Relaxed structures: GaBr2I

Hydrostatic pressure was applied to GaBr2I. The atoms and the lattice relaxed at each pressure.

GaBr2I (C2/m), relaxed in r2SCAN+D3(BJ) (VASP):
{"group": "C2/m", "cell": {"a": 12.704, "b": 7.59, "c": 7.58, "beta": 124.67}, "sites": [["Br", "4g", 0, 0.2333, 0], ["Br", "4i", 0.1812, 0.5, 0.815], ["Ga", "4i", 0.1548, 0, 0.2258], ["I", "4i", 0.1922, 0, 0.584]]}

GaBr2I (C2/m), relaxed in rev-vdW-DF2 (VASP):
{"group": "C2/m", "cell": {"a": 12.635, "b": 7.607, "c": 7.503, "beta": 124.58}, "sites": [["Br", "4g", 0, 0.2348, 0], ["Br", "4i", 0.1755, 0.5, 0.8079], ["Ga", "4i", 0.1569, 0, 0.2313], ["I", "4i", 0.1935, 0, 0.5955]]}

GaBr2I (C2/m), at 2 GPa, relaxed in r2SCAN+D3(BJ) (VASP):
{"group": "C2/m", "cell": {"a": 12.104, "b": 7.152, "c": 7.251, "beta": 124.22}, "sites": [["Br", "4g", 0, 0.244, 0], ["Br", "4i", 0.1642, 0.5, 0.7961], ["Ga", "4i", 0.1598, 0, 0.2352], ["I", "4i", 0.1909, 0, 0.6015]]}

GaBr2I (C2/m), at 2 GPa, relaxed in rev-vdW-DF2 (VASP):
{"group": "C2/m", "cell": {"a": 12.088, "b": 7.168, "c": 7.163, "beta": 123.93}, "sites": [["Br", "4g", 0, 0.2456, 0], ["Br", "4i", 0.1604, 0.5, 0.7899], ["Ga", "4i", 0.1608, 0, 0.2404], ["I", "4i", 0.192, 0, 0.614]]}

GaBr2I (C2/m), at 4 GPa, relaxed in r2SCAN+D3(BJ) (VASP):
{"group": "C2/m", "cell": {"a": 11.812, "b": 6.973, "c": 7.018, "beta": 123.6}, "sites": [["Br", "4g", 0, 0.2477, 0], ["Br", "4i", 0.1567, 0.5, 0.7851], ["Ga", "4i", 0.1611, 0, 0.2404], ["I", "4i", 0.1906, 0, 0.6148]]}

GaBr2I (C2/m), at 4 GPa, relaxed in rev-vdW-DF2 (VASP):
{"group": "C2/m", "cell": {"a": 11.766, "b": 7.006, "c": 6.895, "beta": 122.85}, "sites": [["Br", "4g", 0, 0.2489, 0], ["Br", "4i", 0.1531, 0.5, 0.7758], ["Ga", "4i", 0.1605, 0, 0.2463], ["I", "4i", 0.1917, 0, 0.6309]]}

GaBr2I (C2/m), at 6 GPa, relaxed in r2SCAN+D3(BJ) (VASP):
{"group": "C2/m", "cell": {"a": 11.524, "b": 6.913, "c": 6.734, "beta": 122.01}, "sites": [["Br", "4g", 0, 0.2483, 0], ["Br", "4i", 0.151, 0.5, 0.7686], ["Ga", "4i", 0.1586, 0, 0.2467], ["I", "4i", 0.1908, 0, 0.6351]]}

GaBr2I (C2/m), at 6 GPa, relaxed in rev-vdW-DF2 (VASP):
{"group": "C2/m", "cell": {"a": 11.396, "b": 7.027, "c": 6.433, "beta": 119.8}, "sites": [["Br", "4g", 0, 0.2491, 0], ["Br", "4i", 0.1475, 0.5, 0.7378], ["Ga", "4i", 0.1514, 0, 0.2587], ["I", "4i", 0.1901, 0, 0.6703]]}
